Relaxed structures from a DFT study of interstitial Ti in InAl7N8 (Cm)

They can include metastable forms and reference structures, such as a clean host or a free molecule. Learned potentials proposed many of the starting structures, and made any amorphous part.

A periodic cell (Al28In4N32Ti, net moment 2 μB), relaxed in HSE06:
65
Lattice="-5.0701 6.3149 5.4776 5.0701 6.3149 -5.4776 -5.1002 6.3149 -5.4806" pbc="T T T"
Al 0.212 11.215 -8.247
N 0.237 9.479 -7.628
Al 2.086 9.478 -7.322
Al -2.513 12.605 -7.321
N -0.586 12.626 -7.283
Al -2.628 15.793 -7.305
Al -3.426 9.479 -6.919
In -0.824 9.479 -5.859
In -5.082 6.337 -5.481
N -2.986 6.353 -5.483
Al -0.064 6.399 -5.45
N 1.876 6.388 -5.492
N 2.383 9.479 -5.5
In -5.083 12.621 -5.481
N -2.986 12.605 -5.483
Al -0.064 12.558 -5.45
Al -5.088 15.794 -5.432
N -3.15 15.794 -5.438
N -3.536 9.479 -5.07
Al -2.479 14.182 -4.585
N -0.72 7.857 -4.476
Al 2.465 7.922 -4.513
N -0.72 11.101 -4.476
N -5.84 7.89 -4.369
Al -2.644 7.9 -4.424
N -5.841 11.067 -4.369
Al -2.644 11.058 -4.424
N -5.783 14.323 -4.418
N -5.783 17.265 -4.417
Ti -6.766 15.794 -3.076
Al -0.064 4.803 -2.753
N 1.861 4.795 -2.761
N -2.99 4.862 -2.801
Al -4.858 14.058 -2.769
N -2.989 14.095 -2.801
Al -5.111 7.924 -2.681
Al -0.018 7.934 -2.75
N 1.88 7.888 -2.693
Al -5.111 11.033 -2.681
Al -0.018 11.023 -2.749
N -3.196 7.92 -2.604
N -3.197 11.038 -2.604
N -0.672 6.372 -1.945
N -5.808 9.479 -1.925
N -0.671 12.585 -1.945
N -0.261 3.164 -1.779
Al -2.532 6.352 -1.811
Al -2.488 9.479 -1.769
N -0.58 9.478 -1.772
N -5.655 12.647 -1.806
Al -2.531 12.606 -1.81
Al -7.582 12.668 -1.844
N -3.195 6.255 -0.015
In -5.035 9.479 0.002
N -2.916 9.478 0.102
Al -0.464 3.164 0.167
Al -2.618 7.755 0.895
Al -7.549 11.091 0.893
Al -2.619 11.203 0.895
Al -2.605 4.721 0.966
N -5.69 7.765 0.959
N -5.691 11.192 0.959
Al -5.134 7.84 2.725
N -3.209 7.848 2.717
N -3.19 4.754 2.786

A periodic cell (Al28In4N32Ti, charge -2, net moment 2 μB), relaxed in HSE06:
65
Lattice="-5.0701 6.3149 5.4776 5.0701 6.3149 -5.4776 -5.1002 6.3149 -5.4806" pbc="T T T"
Al -0.088 11.005 -8.239
N -0.74 9.4 -7.395
N -0.679 12.605 -7.409
Al -2.581 12.644 -7.283
Al -2.71 9.508 -7.174
N -2.642 6.476 -5.557
N -2.74 15.819 -5.568
N 2.151 9.401 -5.456
Al -0.421 12.485 -5.509
Al -4.776 16.137 -5.523
N 1.831 6.332 -5.434
Al -0.159 6.358 -5.409
Al -5.124 9.468 -5.419
N -3.191 9.5 -5.367
In 0.059 9.484 -5.443
N -2.727 12.635 -5.443
Al 2.575 7.825 -4.534
N -5.697 7.89 -4.549
Al -2.474 7.953 -4.492
N -5.739 10.97 -4.502
Al -2.588 11.07 -4.461
Al -2.943 14.231 -4.548
N -0.606 7.851 -4.377
N -0.729 11.043 -4.374
N -4.76 14.605 -4.425
N -6.117 17.077 -4.331
N -3.208 4.645 -2.795
Al -5.087 7.856 -2.789
Al -5.041 11.031 -2.768
N -3.182 7.886 -2.707
N 1.91 7.886 -2.724
N -3.154 11.011 -2.651
Al 0.003 11.07 -2.665
Al -0.068 4.799 -2.612
N 1.8 4.774 -2.615
Al -0.007 7.888 -2.637
Al -4.835 14.19 -2.594
N -2.967 14.186 -2.59
N -5.722 9.451 -2.078
Al -2.705 6.238 -1.882
N -0.782 6.346 -1.864
Al -7.586 9.485 -1.941
N -0.688 12.62 -1.898
Al -7.474 12.715 -1.919
Al -2.456 3.161 -1.804
N -0.577 3.181 -1.776
N -0.559 9.473 -1.752
N -5.551 12.611 -1.849
Al -2.501 9.436 -1.73
Al -2.538 12.577 -1.742
N -3.517 5.939 -0.188
N -3.144 9.424 0.043
In -5.337 9.486 -0.028
In -9.967 12.431 0.016
In -0.738 6.663 0.234
Al -3.413 7.527 0.796
Al -2.561 4.689 0.92
Al -7.618 11.146 0.867
N -5.317 7.691 1.015
Al -2.809 11.096 0.98
N -5.699 11.19 1.094
Ti -1.618 8.86 1.535
N -3.133 4.787 2.729
Al -5.136 7.876 2.843
N -3.223 7.936 2.839

A periodic cell (Al28In4N32Ti, charge -4), relaxed in HSE06:
65
Lattice="-5.0701 6.3149 5.4776 5.0701 6.3149 -5.4776 -5.1002 6.3149 -5.4806" pbc="T T T"
N -1.449 11.711 -9.25
Al -0.024 11.108 -7.962
N -1.059 9.5 -7.914
Al -2.329 12.502 -7.515
Al -2.819 9.468 -7.33
Al 2.409 9.447 -7.248
N -0.396 12.795 -7.21
Al -4.46 15.598 -5.753
In 0.177 9.508 -5.607
N -2.529 12.464 -5.598
In -4.917 12.931 -5.552
N -2.607 15.817 -5.612
N -2.883 6.342 -5.458
Al -0.134 6.434 -5.499
N 1.758 6.427 -5.542
N -3.169 9.451 -5.463
Al -0.231 12.531 -5.382
In -5.108 18.454 -5.398
N 2.369 9.441 -5.322
N -5.561 7.891 -4.578
N -5.611 11.078 -4.584
Al -2.529 14.095 -4.649
Al 2.722 7.782 -4.546
Al -2.532 7.921 -4.542
N -0.652 7.878 -4.486
Al -2.459 10.968 -4.55
N -0.602 11.019 -4.347
N -3.156 4.739 -2.787
N 1.984 7.834 -2.771
Al -4.981 7.905 -2.829
Al -5.03 11.098 -2.832
Al -5.174 14.196 -2.77
N -3.219 14.187 -2.808
Al 0.017 7.832 -2.744
N -3.11 7.958 -2.713
N -3.147 11.025 -2.729
Al -0.249 4.747 -2.609
Al 0.02 11.042 -2.643
N 1.553 4.737 -2.523
N -5.638 9.498 -2.124
Al -7.483 9.449 -2.033
N -0.834 6.343 -1.943
N -0.795 12.589 -1.897
N -0.737 3.127 -1.812
Al -2.685 6.341 -1.794
N -0.537 9.408 -1.848
Al -2.454 9.487 -1.798
Al -7.608 12.635 -1.81
N -5.69 12.607 -1.831
Al -2.645 12.626 -1.846
In -5.22 9.442 -0.081
Al -0.074 3.156 0.016
N -3.295 6.199 0.019
N -3.038 9.524 0.056
Al -2.414 4.778 0.933
Al -7.528 11.095 0.91
N -5.59 11.207 1.006
Al -2.937 7.698 1.053
N -5.655 7.779 1.073
Ti -1.233 9.705 1.103
Al -3.145 11.284 1.117
N -1.156 7.712 1.213
N -3.099 4.754 2.752
Al -5.241 7.844 2.871
N -3.389 7.816 2.896

A periodic cell (Al28In4N32Ti, charge -3, net moment 1 μB), relaxed in HSE06:
65
Lattice="-5.0701 6.3149 5.4776 5.0701 6.3149 -5.4776 -5.1002 6.3149 -5.4806" pbc="T T T"
Al -0.147 10.972 -8.233
N -1.115 9.454 -7.59
N -0.703 12.585 -7.365
Al -2.623 12.622 -7.251
Al -2.91 9.511 -7.191
N -2.645 6.503 -5.567
In 0.17 9.398 -5.599
N -2.732 15.797 -5.582
Al -0.269 12.407 -5.535
Al -4.74 16.167 -5.51
N 1.841 6.344 -5.448
Al -0.161 6.42 -5.429
N -3.288 9.486 -5.362
N -2.988 12.613 -5.437
N 2.432 9.423 -5.315
N -5.66 7.817 -4.506
Al 2.619 7.801 -4.493
Al -2.486 7.984 -4.497
N -5.674 11.024 -4.458
Al -2.617 11.042 -4.499
N -0.727 10.977 -4.464
Al -2.94 14.222 -4.527
N -0.626 7.885 -4.351
N -4.76 14.729 -4.28
N -3.22 4.665 -2.797
Al -5.072 7.838 -2.757
N 1.73 4.805 -2.652
N -3.174 7.881 -2.681
N 1.917 7.869 -2.702
Al 0.006 11.03 -2.728
Al -5.007 11.058 -2.744
Al -0.121 4.803 -2.643
Al -0.002 7.886 -2.643
N -3.119 10.987 -2.645
N -2.826 14.143 -2.645
Al -4.746 14.343 -2.375
N -5.706 9.455 -2.086
Al -7.576 9.479 -1.955
Al -2.671 6.236 -1.871
N -0.776 6.35 -1.863
N -5.552 12.644 -1.865
N -0.654 12.562 -1.914
Al -7.477 12.732 -1.923
N -0.581 3.173 -1.801
Al -2.503 12.554 -1.753
Al -2.525 3.14 -1.734
Al -2.483 9.422 -1.719
N -0.534 9.466 -1.737
N -3.428 5.96 -0.155
In -5.355 9.478 -0.027
In -9.942 12.422 0.003
Al -0.158 3.141 0.095
N -3.139 9.406 0.061
In -0.548 6.671 0.24
Al -3.39 7.559 0.814
Al -7.63 11.157 0.855
Al -2.472 4.724 0.969
N -5.348 7.646 0.953
Al -2.837 11.104 0.973
N -1.039 10.785 1.099
N -5.714 11.211 1.054
Ti -1.568 8.887 1.534
N -3.126 4.79 2.744
Al -5.23 7.848 2.795
N -3.272 7.908 2.766

A periodic cell (Al28In4N32Ti, charge -1, net moment 3 μB), relaxed in HSE06:
65
Lattice="-5.0701 6.3149 5.4776 5.0701 6.3149 -5.4776 -5.1002 6.3149 -5.4806" pbc="T T T"
Al -0.064 11.005 -8.209
N -0.748 9.404 -7.416
N -0.677 12.605 -7.417
Al -2.577 12.65 -7.294
Al -2.705 9.502 -7.17
N -2.808 15.868 -5.559
Al -4.774 16.045 -5.571
N -2.842 6.403 -5.496
N 2.131 9.41 -5.461
Al -0.452 12.494 -5.507
In -4.992 18.802 -5.465
Al -0.052 6.343 -5.406
N 1.886 6.337 -5.435
Al -5.131 9.488 -5.412
N -3.198 9.491 -5.37
In 0.033 9.473 -5.446
N -2.702 12.638 -5.45
N -5.714 7.929 -4.524
Al -2.517 7.928 -4.488
Al 2.573 7.858 -4.523
N -5.751 10.98 -4.488
Al -2.598 11.063 -4.462
Al -2.932 14.228 -4.538
N -0.644 7.806 -4.42
N -0.738 11.037 -4.379
N -4.765 14.568 -4.42
N -5.966 17.129 -4.396
N -3.206 4.654 -2.805
Al -5.092 7.869 -2.769
Al -5.063 11.04 -2.754
N -3.188 7.89 -2.695
Al -0.027 7.869 -2.668
N 1.894 7.894 -2.724
Al 0.003 11.058 -2.682
Al -0.038 4.794 -2.622
N 1.847 4.763 -2.648
N -3.172 11.019 -2.648
Al -4.84 14.179 -2.581
N -2.97 14.19 -2.583
N -5.735 9.456 -2.054
Al -2.703 6.243 -1.873
N -0.774 6.331 -1.878
Al -7.597 9.496 -1.935
N -0.682 12.614 -1.921
Al -7.521 12.686 -1.873
Al -2.455 3.167 -1.8
N -0.569 3.188 -1.776
N -0.565 9.456 -1.778
N -5.588 12.617 -1.8
Al -2.527 12.581 -1.764
Al -2.502 9.438 -1.743
N -3.519 5.946 -0.183
In -5.272 9.497 -0.032
N -3.094 9.446 0.055
In -0.74 6.654 0.22
Al -3.397 7.518 0.809
Al -2.576 4.693 0.921
Al -7.543 11.126 0.913
N -5.324 7.711 1.01
Al -2.726 11.11 0.966
N -5.672 11.198 1.082
Ti -1.609 8.877 1.537
N -3.14 4.785 2.73
Al -5.131 7.887 2.839
N -3.209 7.924 2.844

A periodic cell (Al28In4N32Ti, charge +4), relaxed in DD-RSH-CAM:
65
Lattice="-5.0701 6.3149 5.4776 5.0701 6.3149 -5.4776 -5.1002 6.3149 -5.4806" pbc="T T T"
Al -0.254 11.181 -8.048
N -0.678 9.471 -7.448
Al -2.617 9.471 -7.264
Al -2.551 12.688 -7.264
Al -2.605 15.786 -7.303
N -0.631 12.719 -7.216
In -5.079 6.296 -5.464
N -2.981 6.318 -5.458
In -5.079 12.646 -5.464
N -2.981 12.625 -5.458
Al 0.025 6.328 -5.405
N 1.953 6.336 -5.446
Al -5.099 9.471 -5.399
N -3.15 9.471 -5.438
In 0.014 9.471 -5.444
N 2.113 9.471 -5.444
N -2.997 15.787 -5.311
N -0.665 7.772 -4.479
Al -2.539 7.897 -4.542
Al 2.554 7.913 -4.489
N -5.749 7.982 -4.458
N -5.75 10.961 -4.458
Al -2.539 11.046 -4.542
N -0.665 11.17 -4.479
Al -2.329 14.049 -4.537
N -5.703 14.391 -4.41
N -5.701 17.181 -4.409
Ti -4.113 15.785 -3.865
N -3.266 4.63 -2.795
N -3.265 14.311 -2.794
Al 0.039 4.757 -2.661
N 1.959 4.771 -2.664
Al -5.12 7.926 -2.726
N -3.222 7.869 -2.744
Al -0.04 7.869 -2.736
N 1.877 7.899 -2.679
Al -5.12 11.017 -2.727
N -3.222 11.073 -2.744
Al -0.04 11.074 -2.736
Al -5.323 14.077 -2.572
Al -2.616 9.471 -2.003
N -0.729 6.305 -1.94
N -5.782 9.471 -1.929
N -0.704 9.471 -1.928
N -0.728 12.637 -1.94
N -0.54 3.156 -1.79
Al -2.603 6.339 -1.811
Al -7.621 12.57 -1.786
Al -2.602 12.603 -1.811
Al -2.407 3.156 -1.713
N -5.7 12.539 -1.739
Al -0.924 9.471 -0.134
N -3.118 6.292 0.031
In -5.018 9.471 -0.011
N -2.826 9.471 -0.011
Al -5.045 6.299 0.073
Al -7.398 11.209 0.94
Al -2.517 4.715 0.989
N -5.584 7.784 1.049
Al -2.594 7.822 1.018
Al -2.593 11.12 1.018
N -5.583 11.158 1.049
N -3.193 4.729 2.799
Al -5.032 7.87 2.816
N -3.111 7.857 2.815

A periodic cell (Al28In4N32Ti, charge +3, net moment 1 μB), relaxed in DD-RSH-CAM:
65
Lattice="-5.0701 6.3149 5.4776 5.0701 6.3149 -5.4776 -5.1002 6.3149 -5.4806" pbc="T T T"
Al -0.179 11.188 -8.061
N -0.667 9.471 -7.464
Al -2.601 9.471 -7.273
Al -2.544 12.682 -7.262
Al -2.587 15.786 -7.286
N -0.628 12.714 -7.217
N -2.974 6.314 -5.451
In 0.016 9.471 -5.457
N -2.974 12.629 -5.451
In -5.076 12.65 -5.463
Al 0.021 6.333 -5.404
N 1.944 6.344 -5.447
Al -5.106 9.471 -5.411
N -3.148 9.471 -5.441
N 2.114 9.471 -5.449
N -2.892 15.786 -5.345
N -0.663 7.78 -4.473
Al -2.538 7.896 -4.538
Al 2.554 7.916 -4.494
N -5.746 7.984 -4.461
N -5.746 10.959 -4.461
Al -2.538 11.047 -4.538
N -0.663 11.162 -4.473
Al -2.333 14.067 -4.516
N -5.762 14.354 -4.41
N -5.762 17.218 -4.41
Ti -4.183 15.786 -3.982
N -3.24 4.674 -2.762
N -3.24 14.268 -2.762
Al 0.03 4.757 -2.653
N 1.942 4.77 -2.653
Al -5.114 7.922 -2.729
N -3.217 7.869 -2.742
Al -0.036 7.874 -2.726
N 1.884 7.901 -2.68
Al -5.114 11.02 -2.729
N -3.217 11.074 -2.742
Al -0.036 11.069 -2.726
Al -5.249 14.069 -2.584
Al -2.63 9.471 -1.996
N -0.722 6.314 -1.934
N -5.761 9.471 -1.943
N -0.713 9.471 -1.909
N -0.722 12.629 -1.934
Al -2.449 3.156 -1.752
N -0.558 3.156 -1.791
Al -2.603 6.317 -1.82
Al -7.614 12.575 -1.784
Al -2.603 12.625 -1.82
N -5.698 12.543 -1.74
Al -0.962 9.471 -0.111
N -3.126 6.284 0.031
In -5.053 9.471 -0.003
N -2.853 9.471 -0.007
In -10.146 12.607 0.015
Al -5.049 6.294 0.074
Al -2.516 4.711 0.984
Al -2.61 7.809 1.026
Al -2.61 11.134 1.026
Al -7.403 11.191 0.962
N -5.577 7.772 1.057
N -5.577 11.171 1.057
N -3.186 4.727 2.798
Al -5.04 7.871 2.825
N -3.128 7.858 2.825

A periodic cell (Al28In4N32Ti, charge +2, net moment 2 μB), relaxed in DD-RSH-CAM:
65
Lattice="-5.0701 6.3149 5.4776 5.0701 6.3149 -5.4776 -5.1002 6.3149 -5.4806" pbc="T T T"
Al -0.133 11.184 -8.106
N -0.638 9.46 -7.491
Al -2.568 9.46 -7.299
Al -2.514 12.67 -7.283
N -0.597 12.702 -7.243
N 1.966 6.339 -5.47
N -3.112 9.46 -5.462
In 0.05 9.46 -5.49
N 2.149 9.46 -5.469
In -5.041 12.647 -5.485
N -2.938 12.622 -5.47
Al 0.045 6.323 -5.427
Al -5.07 9.46 -5.435
N -2.767 15.775 -5.398
Al -2.504 7.878 -4.555
Al -2.504 11.042 -4.556
Al -2.326 14.111 -4.562
N -0.629 7.776 -4.493
Al 2.587 7.904 -4.516
N -5.71 7.974 -4.488
N -5.71 10.947 -4.488
N -0.629 11.144 -4.493
N -5.785 14.303 -4.434
N -5.785 17.247 -4.434
Ti -4.196 15.775 -3.909
N -3.175 4.696 -2.755
Al -5.074 7.909 -2.755
N -3.179 7.86 -2.761
Al -5.075 11.01 -2.755
N -3.179 11.06 -2.761
N -3.175 14.224 -2.755
Al 0.052 4.751 -2.677
N 1.96 4.758 -2.67
Al 0.002 7.869 -2.745
N 1.922 7.89 -2.706
Al 0.002 11.05 -2.745
Al -5.203 14.051 -2.628
N -0.681 6.312 -1.954
N -5.709 9.46 -1.983
Al -2.597 9.46 -1.997
N -0.681 12.608 -1.954
N -0.679 9.46 -1.921
Al -2.417 3.145 -1.777
N -0.525 3.145 -1.81
Al -2.563 6.3 -1.844
Al -7.612 9.46 -1.804
N -5.668 12.533 -1.765
Al -7.584 12.565 -1.805
Al -2.563 12.619 -1.844
Al -0.906 9.46 -0.108
N -3.104 6.266 0.008
In -5.054 9.46 -0.021
N -2.831 9.46 -0.027
In -10.111 12.588 -0.007
N -8.009 12.613 0.008
Al -5.025 6.282 0.051
Al -7.396 11.124 0.915
Al -2.483 4.701 0.962
N -5.55 7.749 1.037
Al -2.592 7.794 1
Al -2.592 11.126 1
N -5.55 11.17 1.037
N -3.148 4.715 2.771
N -3.11 7.846 2.807
Al -5.018 7.854 2.8

A periodic cell (Al28In4N32Ti, charge +1, net moment 3 μB), relaxed in DD-RSH-CAM:
65
Lattice="-5.0701 6.3149 5.4776 5.0701 6.3149 -5.4776 -5.1002 6.3149 -5.4806" pbc="T T T"
Al -0.112 11.169 -8.113
N -0.652 9.46 -7.483
Al -2.573 9.46 -7.296
Al -2.509 12.667 -7.282
N -0.594 12.696 -7.245
N 1.958 6.345 -5.474
N -3.118 9.46 -5.455
In 0.051 9.46 -5.494
N 2.15 9.46 -5.476
N -2.931 12.629 -5.466
In -5.038 12.671 -5.471
Al 0.043 6.327 -5.429
Al -5.077 9.46 -5.44
N -2.589 15.775 -5.428
Al -2.506 7.874 -4.553
Al -2.506 11.046 -4.553
Al -2.319 14.133 -4.554
N -0.632 7.779 -4.494
Al 2.589 7.9 -4.524
N -5.708 7.971 -4.497
N -5.708 10.949 -4.496
N -0.632 11.14 -4.494
N -5.844 14.267 -4.407
N -5.844 17.283 -4.407
Ti -4.239 15.775 -3.975
Al -5.067 7.899 -2.764
N -3.176 7.856 -2.762
Al -5.067 11.021 -2.764
N -3.177 11.064 -2.762
N -3.164 4.713 -2.748
Al 0.046 4.755 -2.664
N 1.943 4.759 -2.653
Al 0 7.876 -2.745
N 1.925 7.892 -2.711
Al 0 11.043 -2.745
N -3.164 14.207 -2.748
Al -5.182 14.066 -2.635
N -5.677 9.46 -2.019
Al -2.611 9.46 -1.981
N -0.675 6.324 -1.944
N -0.704 9.46 -1.94
N -0.675 12.596 -1.944
Al -2.44 3.145 -1.805
N -0.54 3.145 -1.811
Al -2.559 6.297 -1.843
Al -7.584 9.46 -1.812
N -5.664 12.54 -1.767
Al -7.579 12.567 -1.805
Al -2.559 12.623 -1.843
Al -0.865 9.46 -0.1
Al -5.027 6.278 0.049
N -3.113 6.26 0.004
In -5.12 9.46 -0.019
N -2.838 9.46 -0.026
In -10.108 12.564 0.006
N -8.001 12.606 0.011
Al -7.389 11.103 0.924
Al -2.482 4.704 0.954
Al -2.619 7.796 1.006
Al -2.619 11.123 1.006
N -5.532 7.729 1.053
N -5.532 11.191 1.053
N -3.146 4.713 2.766
N -3.127 7.846 2.825
Al -5.024 7.85 2.813

A periodic cell (Al28In4N32Ti, net moment 2 μB), relaxed in DD-RSH-CAM:
65
Lattice="-5.0701 6.3149 5.4776 5.0701 6.3149 -5.4776 -5.1002 6.3149 -5.4806" pbc="T T T"
Al 0.21 11.21 -8.247
N 0.235 9.479 -7.628
Al 2.075 9.479 -7.323
Al -2.512 12.606 -7.319
N -0.583 12.622 -7.281
Al -2.626 15.794 -7.307
Al -3.417 9.479 -6.916
In -0.822 9.479 -5.846
In -5.087 6.336 -5.48
N -2.988 6.351 -5.481
N 1.879 6.389 -5.492
N 2.387 9.479 -5.505
In -5.087 12.621 -5.48
N -2.988 12.607 -5.482
Al -0.064 6.396 -5.446
Al -0.064 12.562 -5.446
Al -5.088 15.794 -5.437
N -3.148 15.794 -5.438
N -3.54 9.479 -5.071
Al -2.48 14.179 -4.579
N -0.721 7.849 -4.472
Al 2.472 7.923 -4.513
N -0.721 11.108 -4.472
N -5.839 7.893 -4.368
Al -2.643 7.902 -4.429
N -5.839 11.064 -4.368
Al -2.643 11.056 -4.429
N -5.782 14.325 -4.419
N -5.782 17.262 -4.419
Ti -6.77 15.794 -3.079
Al -0.058 4.803 -2.751
N 1.862 4.803 -2.767
N -2.999 4.864 -2.798
Al -4.86 14.062 -2.77
N -2.999 14.094 -2.798
Al -5.112 7.924 -2.682
Al -0.017 7.93 -2.749
N 1.881 7.89 -2.695
Al -5.112 11.034 -2.682
Al -0.017 11.028 -2.749
N -3.196 7.919 -2.609
N -3.196 11.038 -2.609
N -0.674 6.37 -1.946
N -5.807 9.479 -1.928
N -0.674 12.587 -1.946
N -0.24 3.164 -1.776
Al -2.532 6.353 -1.814
Al -2.491 9.479 -1.77
N -0.584 9.479 -1.777
Al -2.533 12.605 -1.814
Al -7.582 12.666 -1.842
N -5.654 12.65 -1.803
N -3.191 6.254 -0.014
In -5.04 9.479 0.004
N -2.921 9.479 0.101
Al -0.461 3.164 0.169
Al -2.619 7.756 0.893
Al -7.55 11.093 0.899
Al -2.619 11.202 0.893
Al -2.598 4.719 0.965
N -5.693 7.765 0.964
N -5.693 11.192 0.964
Al -5.128 7.839 2.726
N -3.208 7.84 2.711
N -3.189 4.753 2.783

A periodic cell (Al28In4N32Ti, charge -1, net moment 1 μB), relaxed in DD-RSH-CAM:
65
Lattice="-5.0701 6.3149 5.4776 5.0701 6.3149 -5.4776 -5.1002 6.3149 -5.4806" pbc="T T T"
Al -0.063 11.008 -8.209
N -0.746 9.407 -7.418
N -0.676 12.606 -7.413
Al -2.572 12.647 -7.293
Al -2.707 9.499 -7.164
N -2.808 15.863 -5.556
Al -4.775 16.039 -5.568
N -2.844 6.401 -5.493
N 2.13 9.411 -5.462
Al -0.446 12.495 -5.503
In -4.997 18.808 -5.466
Al -0.054 6.343 -5.408
N 1.886 6.339 -5.437
Al -5.132 9.488 -5.411
N -3.197 9.491 -5.367
In 0.031 9.476 -5.444
N -2.697 12.639 -5.449
N -5.718 7.934 -4.52
Al -2.516 7.924 -4.488
Al 2.572 7.861 -4.524
N -5.755 10.975 -4.485
Al -2.591 11.065 -4.461
Al -2.946 14.227 -4.538
N -0.645 7.805 -4.423
N -0.738 11.043 -4.376
N -4.769 14.566 -4.416
N -5.962 17.137 -4.395
N -3.205 4.655 -2.804
Al -5.096 7.873 -2.769
Al -5.066 11.04 -2.755
N 1.85 4.757 -2.653
N -3.192 7.888 -2.697
Al -0.028 7.867 -2.672
N 1.894 7.891 -2.723
N -3.174 11.022 -2.65
Al 0.001 11.058 -2.678
Al -0.037 4.791 -2.63
Al -4.835 14.186 -2.582
N -2.973 14.193 -2.583
N -5.738 9.459 -2.052
Al -2.704 6.243 -1.873
N -0.774 6.328 -1.887
Al -7.597 9.493 -1.931
N -0.684 12.616 -1.924
Al -7.525 12.681 -1.868
Al -2.452 3.165 -1.798
N -0.568 3.187 -1.777
N -0.567 9.452 -1.779
N -5.591 12.625 -1.807
Al -2.527 12.585 -1.767
Al -2.505 9.438 -1.745
N -3.516 5.946 -0.183
In -5.274 9.492 -0.028
N -3.097 9.449 0.052
In -0.728 6.644 0.213
Al -3.39 7.516 0.808
Al -2.577 4.691 0.921
Al -7.545 11.123 0.913
N -5.306 7.705 1.011
Al -2.722 11.115 0.96
N -5.676 11.2 1.076
Ti -1.614 8.89 1.544
N -3.141 4.78 2.73
Al -5.125 7.885 2.836
N -3.207 7.922 2.849

A periodic cell (Al28In4N32Ti, charge -2, net moment 2 μB), relaxed in DD-RSH-CAM:
65
Lattice="-5.0701 6.3149 5.4776 5.0701 6.3149 -5.4776 -5.1002 6.3149 -5.4806" pbc="T T T"
Al -0.094 11.006 -8.235
N -0.745 9.403 -7.394
N -0.69 12.603 -7.385
Al -2.595 12.642 -7.267
Al -2.712 9.506 -7.179
N -2.649 6.477 -5.557
N -2.729 15.812 -5.57
N 2.148 9.403 -5.454
Al -0.353 12.48 -5.513
Al -4.767 16.142 -5.525
N 1.833 6.33 -5.434
Al -0.159 6.354 -5.407
Al -5.124 9.462 -5.417
N -3.189 9.495 -5.372
In 0.052 9.485 -5.439
N -2.845 12.63 -5.439
Al 2.574 7.826 -4.533
N -5.7 7.89 -4.542
Al -2.474 7.949 -4.494
N -5.738 10.956 -4.496
Al -2.598 11.075 -4.469
Al -2.959 14.233 -4.544
N -0.608 7.848 -4.38
N -0.74 11.061 -4.39
N -4.758 14.641 -4.404
N -6.115 17.102 -4.333
N -3.211 4.648 -2.791
Al -5.091 7.857 -2.784
Al -5.042 11.027 -2.767
N -3.185 7.878 -2.706
N 1.911 7.884 -2.723
N -3.154 11.01 -2.653
Al -0.002 11.071 -2.674
Al -0.07 4.796 -2.617
N 1.797 4.772 -2.616
Al -0.007 7.886 -2.643
Al -4.836 14.197 -2.588
N -2.972 14.186 -2.582
N -5.72 9.45 -2.076
Al -2.69 6.236 -1.881
N -0.776 6.346 -1.873
Al -7.582 9.484 -1.943
N -5.553 12.614 -1.851
N -0.689 12.618 -1.903
Al -7.477 12.713 -1.916
Al -2.455 3.161 -1.799
N -0.577 3.174 -1.779
N -0.559 9.474 -1.761
Al -2.503 9.433 -1.734
Al -2.537 12.577 -1.744
N -3.491 5.948 -0.182
N -3.141 9.418 0.043
In -5.341 9.478 -0.024
In -9.977 12.433 0.015
In -0.667 6.65 0.227
Al -3.401 7.537 0.799
Al -2.547 4.691 0.921
Al -7.618 11.145 0.862
N -5.316 7.68 1.01
Al -2.805 11.097 0.984
N -5.702 11.19 1.093
Ti -1.609 8.874 1.532
N -3.134 4.784 2.725
Al -5.133 7.869 2.835
N -3.219 7.934 2.828

A periodic cell (Al28In4N32Ti, charge -3, net moment 1 μB), relaxed in DD-RSH-CAM:
65
Lattice="-5.0701 6.3149 5.4776 5.0701 6.3149 -5.4776 -5.1002 6.3149 -5.4806" pbc="T T T"
Al -0.152 10.978 -8.23
N -1.107 9.462 -7.579
N -0.704 12.589 -7.359
Al -2.622 12.624 -7.251
Al -2.899 9.511 -7.194
N -2.657 6.501 -5.563
In 0.169 9.397 -5.591
N -2.735 15.792 -5.578
Al -0.26 12.413 -5.531
Al -4.744 16.165 -5.51
N 1.848 6.343 -5.447
Al -0.157 6.416 -5.426
N -3.283 9.487 -5.366
N -2.986 12.614 -5.437
N 2.43 9.42 -5.318
N -5.66 7.822 -4.503
Al 2.623 7.804 -4.493
Al -2.485 7.981 -4.499
N -5.678 11.015 -4.454
Al -2.613 11.043 -4.5
N -0.726 10.983 -4.465
Al -2.961 14.221 -4.529
N -0.628 7.879 -4.354
N -4.766 14.722 -4.285
N -3.221 4.666 -2.797
Al -5.073 7.843 -2.756
N 1.729 4.805 -2.652
N -3.176 7.88 -2.683
N 1.916 7.869 -2.703
Al 0.005 11.032 -2.73
Al -5.012 11.056 -2.743
N -2.836 14.143 -2.651
Al -0.12 4.803 -2.645
Al -0.005 7.885 -2.647
N -3.123 10.992 -2.647
Al -4.75 14.343 -2.376
N -5.709 9.456 -2.08
Al -7.576 9.477 -1.95
Al -2.672 6.234 -1.873
N -0.777 6.349 -1.868
N -5.556 12.643 -1.861
N -0.657 12.565 -1.918
Al -7.478 12.73 -1.914
N -0.583 3.169 -1.805
Al -2.503 12.558 -1.759
Al -2.526 3.136 -1.735
Al -2.486 9.425 -1.723
N -0.537 9.467 -1.742
N -3.423 5.959 -0.156
In -5.356 9.472 -0.021
In -9.948 12.429 0
Al -0.156 3.141 0.094
N -3.139 9.411 0.058
In -0.541 6.657 0.234
Al -3.391 7.559 0.812
Al -7.629 11.156 0.856
Al -2.473 4.717 0.969
N -5.33 7.643 0.958
Al -2.828 11.107 0.974
N -1.031 10.799 1.097
N -5.715 11.209 1.054
Ti -1.568 8.898 1.538
N -3.125 4.787 2.744
Al -5.218 7.844 2.793
N -3.265 7.906 2.769
